Relaxed crystal structures

La2Co3CuGe4 (P-4m2), relaxed in r2SCAN:
{"group": "P-4m2", "cell": {"a": 4.162, "c": 10.164}, "sites": [["La", "2g", 0, 0.5, 0.2452], ["Co", "1a", 0, 0, 0], ["Co", "1b", 0.5, 0.5, 0], ["Co", "1c", 0.5, 0.5, 0.5], ["Cu", "1d", 0, 0, 0.5], ["Ge", "2g", 0, 0.5, 0.6223], ["Ge", "2g", 0, 0.5, 0.8885]]}

LaCo2Ir2B4 (P-4), relaxed in r2SCAN:
{"group": "P-4", "cell": {"a": 7.437, "c": 3.876}, "sites": [["La", "1a", 0, 0, 0], ["La", "1d", 0.5, 0.5, 0.5], ["Co", "4h", 0.3905, 0.8439, 0.8959], ["Ir", "4h", 0.115, 0.6456, 0.6088], ["B", "4h", 0.2966, 0.8399, 0.3918], ["B", "4h", 0.221, 0.6631, 0.1023]]}

La2Co3NiB4 (C222), relaxed in r2SCAN:
{"group": "C222", "cell": {"a": 5.019, "b": 10.46, "c": 5.019}, "sites": [["La", "4k", 0.25, 0.25, 0.2498], ["Ni", "2a", 0, 0, 0], ["Co", "2b", 0, 0.5, 0], ["Co", "2c", 0.5, 0, 0.5], ["Co", "2d", 0, 0, 0.5], ["B", "8l", 0.2553, 0.9151, 0.2555]]}

LaThCo4B4 (P4/mmm), relaxed in r2SCAN:
{"group": "P4/mmm", "cell": {"a": 3.573, "c": 10.081}, "sites": [["La", "1a", 0, 0, 0], ["Th", "1d", 0.5, 0.5, 0.5], ["Co", "4i", 0, 0.5, 0.2573], ["B", "2g", 0, 0, 0.3466], ["B", "2h", 0.5, 0.5, 0.1735]]}

LaCoB4 (Pbam), relaxed in r2SCAN:
{"group": "Pbam", "cell": {"a": 6.085, "b": 11.809, "c": 3.581}, "sites": [["La", "4g", 0.1247, 0.1515, 0], ["Co", "4g", 0.1313, 0.4133, 0], ["B", "4h", 0.273, 0.3211, 0.5], ["B", "4h", 0.3523, 0.4662, 0.5], ["B", "4h", 0.3905, 0.044, 0.5], ["B", "4h", 0.4812, 0.1835, 0.5]]}

LaYCo4B4 (P4/mmm), relaxed in r2SCAN:
{"group": "P4/mmm", "cell": {"a": 3.555, "c": 9.864}, "sites": [["La", "1a", 0, 0, 0], ["Y", "1d", 0.5, 0.5, 0.5], ["Co", "4i", 0, 0.5, 0.2632], ["B", "2g", 0, 0, 0.3519], ["B", "2h", 0.5, 0.5, 0.1766]]}

LaThCo4B4 (Cmmm), relaxed in r2SCAN:
{"group": "Cmmm", "cell": {"a": 5.052, "b": 10.05, "c": 5.053}, "sites": [["La", "2a", 0, 0, 0], ["Th", "2c", 0.5, 0, 0.5], ["Co", "8m", 0.25, 0.25, 0.2506], ["B", "4i", 0, 0.3362, 0], ["B", "4j", 0, 0.1627, 0.5]]}

LaThCo4B4 (F222), relaxed in r2SCAN:
{"group": "F222", "cell": {"a": 5.699, "b": 8.844, "c": 10.055}, "sites": [["La", "4a", 0, 0, 0], ["Th", "4c", 0.25, 0.25, 0.25], ["Co", "8g", 0, 0, 0.3727], ["Co", "8h", 0.25, 0.25, 0.6235], ["B", "8f", 0, 0.3258, 0], ["B", "8i", 0.25, 0.5756, 0.25]]}
